Relaxed structures: Im-3m W(110) on P-3m1 Sc2C(0001)

11 cells of W(110) on 8 of Sc2C(0001), with [3-3-1] along [11-20]; the film is strained by +2.5% and −3.9% in the plane and +0.7% along its normal. The learned potential PET-MAD placed the film on the substrate, for up to three pairs of terminations. DFT then relaxed up to 6 Å on each side of the interface, with the rest of the substrate held and the rest of the film rigid, and the same atoms of each slab alone.

The interface (C24Sc48W66), relaxed in r2SCAN+rVV10:
138
Lattice="6.6444 0 0 0 11.5085 0 0 0 40.96" pbc="T T F"
Sc 1.676 0.951 6.809
Sc 4.998 0.951 6.809
Sc 0.015 3.829 6.809
Sc 3.337 3.829 6.809
Sc 1.676 6.706 6.809
Sc 4.998 6.706 6.809
Sc 0.015 9.583 6.809
Sc 3.337 9.583 6.809
C 1.675 2.87 7.973
C 4.997 2.87 7.973
C 0.013 5.747 7.973
C 3.336 5.747 7.973
C 1.675 8.624 7.973
C 4.997 8.624 7.973
C 0.013 11.502 7.973
C 3.336 11.502 7.973
Sc 0.016 1.912 9.242
Sc 3.338 1.912 9.242
Sc 1.677 4.789 9.242
Sc 4.999 4.789 9.242
Sc 0.016 7.666 9.242
Sc 3.338 7.666 9.242
Sc 1.677 10.543 9.242
Sc 4.999 10.543 9.242
Sc 1.661 0.959 12.263
Sc 4.983 0.959 12.263
Sc 0 3.836 12.263
Sc 3.322 3.836 12.263
Sc 1.661 6.713 12.263
Sc 4.983 6.713 12.263
Sc 0 9.59 12.263
Sc 3.322 9.59 12.263
C 0 0 13.498
C 3.322 0 13.498
C 1.661 2.877 13.498
C 4.983 2.877 13.498
C 0 5.754 13.498
C 3.322 5.754 13.498
C 1.661 8.631 13.498
C 4.983 8.631 13.498
Sc 0 1.918 14.733
Sc 3.322 1.918 14.733
Sc 1.661 4.795 14.733
Sc 4.983 4.795 14.733
Sc 0 7.672 14.733
Sc 3.322 7.672 14.733
Sc 1.661 10.55 14.733
Sc 4.983 10.55 14.733
Sc 1.632 0.974 17.937
Sc 4.964 0.985 17.941
Sc 3.31 3.841 17.93
Sc -0.001 3.857 17.945
Sc 1.649 6.717 17.947
Sc 4.978 6.727 17.94
Sc 3.291 9.598 17.945
Sc 6.623 9.612 17.947
C 6.613 0.026 19.11
C 1.663 2.886 19.091
C 4.967 2.877 19.113
C 3.324 5.751 19.101
C 6.634 5.774 19.116
C 1.635 8.65 19.125
C 4.949 8.644 19.127
C 3.295 11.507 19.111
Sc 3.278 1.893 20.411
Sc 0.012 2.001 20.412
Sc 1.677 4.8 20.431
Sc 4.991 4.766 20.369
Sc 3.285 7.633 20.39
Sc 6.642 7.716 20.377
Sc 1.607 10.606 20.419
Sc 4.945 10.584 20.362
W 0.818 0.947 23.043
W 4.999 2.038 23.021
W 2.544 3.108 23.036
W 0.113 4.117 23.008
W 1.938 6.258 23.045
W 3.239 11.449 23.013
W 4.324 5.19 23.104
W 6.174 7.203 23.123
W 3.817 8.377 23.101
W 1.403 9.296 23.057
W 5.673 10.395 23.113
W 5.304 0.469 25.291
W 2.89 1.51 25.271
W 0.46 2.557 25.276
W 4.69 3.597 25.29
W 2.263 4.633 25.284
W 6.504 5.695 25.3
W 4.083 6.728 25.31
W 1.679 7.789 25.296
W 5.912 8.841 25.312
W 3.492 9.879 25.293
W 1.087 10.941 25.284
W 0.774 0.99 27.533
W 4.997 2.032 27.537
W 2.577 3.075 27.533
W 0.163 4.118 27.541
W 4.389 5.165 27.538
W 1.975 6.212 27.545
W 6.207 7.261 27.543
W 3.789 8.312 27.544
W 1.378 9.36 27.544
W 5.605 10.408 27.538
W 3.188 11.454 27.542
W 5.3 0.463 29.791
W 2.884 1.509 29.791
W 0.468 2.555 29.791
W 4.696 3.602 29.791
W 2.28 4.648 29.791
W 6.508 5.694 29.791
W 4.092 6.74 29.791
W 1.676 7.787 29.791
W 5.904 8.833 29.791
W 3.488 9.879 29.791
W 1.071 10.925 29.791
W 0.77 0.984 32.031
W 4.999 2.03 32.031
W 2.583 3.076 32.031
W 0.167 4.123 32.031
W 4.395 5.169 32.031
W 1.979 6.215 32.031
W 6.207 7.261 32.031
W 3.791 8.308 32.031
W 1.375 9.354 32.031
W 5.603 10.4 32.031
W 3.187 11.446 32.031
W 5.299 0.46 34.195
W 2.883 1.506 34.195
W 0.466 2.552 34.195
W 4.695 3.599 34.195
W 2.279 4.645 34.195
W 6.507 5.691 34.195
W 4.091 6.737 34.195
W 1.675 7.784 34.195
W 5.903 8.83 34.195
W 3.487 9.876 34.195
W 1.07 10.922 34.195

The strained slab of Im-3m W(110) alone (W66), relaxed in r2SCAN+rVV10:
66
Lattice="6.6444 0 0 0 11.5085 0 0 0 25.6" pbc="T T F"
W 0.768 0.983 7.244
W 4.997 2.029 7.243
W 2.58 3.076 7.244
W 0.164 4.122 7.244
W 4.393 5.168 7.244
W 1.976 6.214 7.244
W 6.204 7.26 7.243
W 3.789 8.307 7.244
W 1.372 9.353 7.244
W 5.6 10.399 7.243
W 3.185 11.446 7.244
W 5.298 0.461 9.422
W 2.882 1.508 9.422
W 0.466 2.554 9.422
W 4.694 3.6 9.422
W 2.278 4.646 9.422
W 6.506 5.693 9.422
W 4.09 6.739 9.422
W 1.674 7.785 9.422
W 5.902 8.831 9.422
W 3.486 9.877 9.422
W 1.07 10.924 9.422
W 0.768 0.985 11.672
W 4.996 2.031 11.672
W 2.58 3.077 11.672
W 0.164 4.123 11.672
W 4.392 5.17 11.672
W 1.976 6.216 11.672
W 6.204 7.262 11.672
W 3.788 8.308 11.672
W 1.372 9.355 11.672
W 5.6 10.401 11.672
W 3.184 11.447 11.672
W 5.298 0.463 13.926
W 2.882 1.509 13.926
W 0.466 2.555 13.926
W 4.694 3.601 13.926
W 2.278 4.647 13.926
W 6.506 5.694 13.926
W 4.09 6.74 13.926
W 1.674 7.786 13.926
W 5.902 8.832 13.926
W 3.486 9.879 13.926
W 1.07 10.925 13.926
W 0.769 0.983 16.166
W 4.997 2.03 16.166
W 2.581 3.076 16.166
W 0.165 4.122 16.166
W 4.393 5.168 16.166
W 1.977 6.215 16.166
W 6.205 7.261 16.166
W 3.789 8.307 16.166
W 1.373 9.353 16.166
W 5.601 10.4 16.166
W 3.185 11.446 16.166
W 5.297 0.459 18.331
W 2.881 1.506 18.331
W 0.465 2.552 18.331
W 4.693 3.598 18.331
W 2.277 4.644 18.331
W 6.505 5.69 18.331
W 4.089 6.737 18.331
W 1.673 7.783 18.331
W 5.901 8.829 18.331
W 3.485 9.875 18.331
W 1.069 10.922 18.331
